Relaxed structures from a DFT study of the reaction Zn(CH3)2(g) → ZnCH3* + CH3* (dissociative adsorption; ZnCH3 goes to the As atom and CH3 to the Ga atom) at a threefold atom at the trench's edge and the dimer atom that it bears (bare Ga and bare As) on clean GaAs(001)-β2(2×4)

They can include metastable forms and reference structures, such as a clean host or a free molecule. Learned potentials proposed many of the starting structures, and made any amorphous part.

A slab (As56C2Ga44H30Zn), relaxed in r2SCAN+rVV10 with the first 56 atoms held:
133
Lattice="15.9741 0 0 0 15.9741 0 0 0 27.5" pbc="T T F"
H 0.833 0 6
H 3.16 0 6
H 7.154 0 6
H 8.82 0 6
H 11.147 0 6
H 15.141 0 6
H 3.16 3.994 6
H 4.827 3.994 6
H 7.154 3.994 6
H 11.147 3.994 6
H 12.814 3.994 6
H 15.141 3.994 6
H 0.833 7.987 6
H 3.16 7.987 6
H 7.154 7.987 6
H 8.82 7.987 6
H 11.147 7.987 6
H 15.141 7.987 6
H 3.16 11.981 6
H 4.827 11.981 6
H 7.154 11.981 6
H 11.147 11.981 6
H 12.814 11.981 6
H 15.141 11.981 6
As 1.997 0 6.994
As 5.99 0 6.994
As 9.984 0 6.994
As 13.977 0 6.994
As 1.997 3.994 6.994
As 5.99 3.994 6.994
As 9.984 3.994 6.994
As 13.977 3.994 6.994
As 1.997 7.987 6.994
As 5.99 7.987 6.994
As 9.984 7.987 6.994
As 13.977 7.987 6.994
As 1.997 11.981 6.994
As 5.99 11.981 6.994
As 9.984 11.981 6.994
As 13.977 11.981 6.994
Ga 1.997 1.997 8.406
Ga 5.99 1.997 8.406
Ga 9.984 1.997 8.406
Ga 13.977 1.997 8.406
Ga 1.997 5.99 8.406
Ga 5.99 5.99 8.406
Ga 9.984 5.99 8.406
Ga 13.977 5.99 8.406
Ga 1.997 9.984 8.406
Ga 5.99 9.984 8.406
Ga 9.984 9.984 8.406
Ga 13.977 9.984 8.406
Ga 1.997 13.977 8.406
Ga 5.99 13.977 8.406
Ga 9.984 13.977 8.406
Ga 13.977 13.977 8.406
As 4.015 2.008 9.81
As 11.971 1.963 9.762
As 0.047 2.077 9.759
As 8.004 2.077 9.806
As 8.004 5.907 9.809
As 4.016 5.977 9.813
As 11.972 9.949 9.761
As 4.014 9.992 9.807
As 0.047 10.063 9.758
As 8.005 10.062 9.804
As 8.004 13.899 9.806
As 4.015 13.97 9.81
As 12.047 5.991 9.907
As 15.956 5.951 9.897
As 15.955 13.94 9.896
As 12.047 13.979 9.905
Ga 8.052 0.001 11.08
Ga 8.055 7.985 11.077
Ga 4.079 0.002 11.161
Ga 12.33 0.074 11.234
Ga 15.787 0.105 11.161
Ga 4.078 7.986 11.157
Ga 12.332 8.061 11.233
Ga 15.785 8.091 11.159
Ga 12.203 3.888 11.275
Ga 4.105 3.991 11.293
Ga 12.203 11.876 11.269
Ga 15.917 11.909 11.346
Ga 4.101 11.98 11.28
Ga 8.051 11.979 11.344
Ga 15.92 3.92 11.352
Ga 8.047 3.99 11.355
As 10.147 0.004 12.427
As 1.948 7.998 12.448
As 10.149 7.99 12.427
As 1.95 0.012 12.45
As 6.086 0.007 12.476
As 6.086 7.993 12.471
As 2.087 11.977 12.75
As 14.079 0.733 12.817
As 14.037 3.27 12.816
As 2.093 3.981 12.768
As 10.082 3.974 12.78
As 14.08 8.723 12.816
As 14.036 11.261 12.812
As 6.062 11.98 12.835
As 10.087 11.97 12.764
As 6.063 3.989 12.858
Ga 2.686 1.842 13.833
Ga 9.457 1.838 13.832
Ga 2.666 6.136 13.798
Ga 9.473 6.126 13.799
Ga 2.677 9.844 13.81
Ga 9.464 9.839 13.812
Ga 2.668 14.122 13.796
Ga 9.472 14.113 13.797
Ga 6.078 1.787 14.135
Ga 6.075 6.198 14.104
Ga 6.077 9.791 14.106
Ga 6.076 14.172 14.097
As 4.129 1.225 15.628
As 8.025 1.222 15.637
As 4.114 6.76 15.593
As 8.034 6.754 15.604
As 4.123 9.264 15.607
As 8.028 9.26 15.619
As 4.121 14.692 15.593
As 8.028 14.687 15.604
H 6.022 3.97 16.21
C 6.065 4.069 17.3
H 6.966 3.55 17.639
H 5.201 3.54 17.71
Zn 6.08 5.926 17.836
H 6.036 8.48 17.915
C 6.094 7.674 18.65
H 7.012 7.82 19.225
H 5.246 7.789 19.33

A slab (As56C2Ga44H30Zn), relaxed in r2SCAN+rVV10 with the first 56 atoms held:
133
Lattice="15.9741 0 0 0 15.9741 0 0 0 27.5" pbc="T T F"
H 0.833 0 6
H 3.16 0 6
H 7.154 0 6
H 8.82 0 6
H 11.147 0 6
H 15.141 0 6
H 3.16 3.994 6
H 4.827 3.994 6
H 7.154 3.994 6
H 11.147 3.994 6
H 12.814 3.994 6
H 15.141 3.994 6
H 0.833 7.987 6
H 3.16 7.987 6
H 7.154 7.987 6
H 8.82 7.987 6
H 11.147 7.987 6
H 15.141 7.987 6
H 3.16 11.981 6
H 4.827 11.981 6
H 7.154 11.981 6
H 11.147 11.981 6
H 12.814 11.981 6
H 15.141 11.981 6
As 1.997 0 6.994
As 5.99 0 6.994
As 9.984 0 6.994
As 13.977 0 6.994
As 1.997 3.994 6.994
As 5.99 3.994 6.994
As 9.984 3.994 6.994
As 13.977 3.994 6.994
As 1.997 7.987 6.994
As 5.99 7.987 6.994
As 9.984 7.987 6.994
As 13.977 7.987 6.994
As 1.997 11.981 6.994
As 5.99 11.981 6.994
As 9.984 11.981 6.994
As 13.977 11.981 6.994
Ga 1.997 1.997 8.406
Ga 5.99 1.997 8.406
Ga 9.984 1.997 8.406
Ga 13.977 1.997 8.406
Ga 1.997 5.99 8.406
Ga 5.99 5.99 8.406
Ga 9.984 5.99 8.406
Ga 13.977 5.99 8.406
Ga 1.997 9.984 8.406
Ga 5.99 9.984 8.406
Ga 9.984 9.984 8.406
Ga 13.977 9.984 8.406
Ga 1.997 13.977 8.406
Ga 5.99 13.977 8.406
Ga 9.984 13.977 8.406
Ga 13.977 13.977 8.406
As 4.015 2.008 9.811
As 11.971 1.964 9.763
As 0.047 2.076 9.759
As 8.004 2.078 9.807
As 8.004 5.907 9.81
As 4.016 5.976 9.813
As 11.972 9.949 9.76
As 4.014 9.991 9.806
As 0.046 10.062 9.757
As 8.005 10.061 9.803
As 8.004 13.901 9.806
As 4.015 13.97 9.809
As 12.046 5.99 9.907
As 15.956 5.95 9.898
As 15.955 13.94 9.896
As 12.047 13.98 9.904
Ga 8.051 0.002 11.08
Ga 8.054 7.985 11.076
Ga 4.08 0.002 11.161
Ga 12.329 0.075 11.234
Ga 15.786 0.105 11.161
Ga 4.078 7.985 11.157
Ga 12.331 8.06 11.233
Ga 15.785 8.091 11.16
Ga 12.2 3.888 11.277
Ga 4.107 3.99 11.297
Ga 12.204 11.877 11.266
Ga 15.917 11.908 11.344
Ga 4.099 11.979 11.278
Ga 8.051 11.98 11.34
Ga 15.92 3.919 11.352
Ga 8.045 3.99 11.359
As 1.95 0.012 12.45
As 10.146 0.007 12.428
As 1.948 7.999 12.448
As 10.148 7.99 12.426
As 6.086 0.008 12.477
As 6.086 7.992 12.471
As 2.086 11.974 12.747
As 14.078 0.734 12.817
As 14.037 3.271 12.816
As 2.093 3.978 12.769
As 10.079 3.975 12.787
As 14.079 8.724 12.816
As 14.036 11.261 12.809
As 6.061 11.98 12.828
As 10.089 11.971 12.757
As 6.063 3.988 12.866
Ga 2.687 1.838 13.837
Ga 9.453 1.836 13.839
Ga 2.666 6.135 13.793
Ga 9.471 6.13 13.804
Ga 2.677 9.844 13.811
Ga 9.468 9.844 13.805
Ga 2.666 14.119 13.791
Ga 9.473 14.111 13.792
Ga 6.078 1.785 14.143
Ga 6.078 6.198 14.108
Ga 6.075 9.795 14.099
Ga 6.075 14.168 14.092
As 4.128 1.211 15.632
As 8.023 1.206 15.644
As 4.112 6.77 15.588
As 8.034 6.774 15.607
As 4.127 9.271 15.608
As 8.026 9.278 15.61
As 4.12 14.68 15.59
As 8.028 14.672 15.601
H 5.318 3.864 16.414
H 7.072 3.875 16.648
C 6.113 4.059 17.141
Zn 6.017 5.877 17.797
H 6.009 3.321 17.94
H 6.251 8.405 18.061
C 5.919 7.581 18.696
H 4.891 7.792 19.001
H 6.543 7.583 19.594
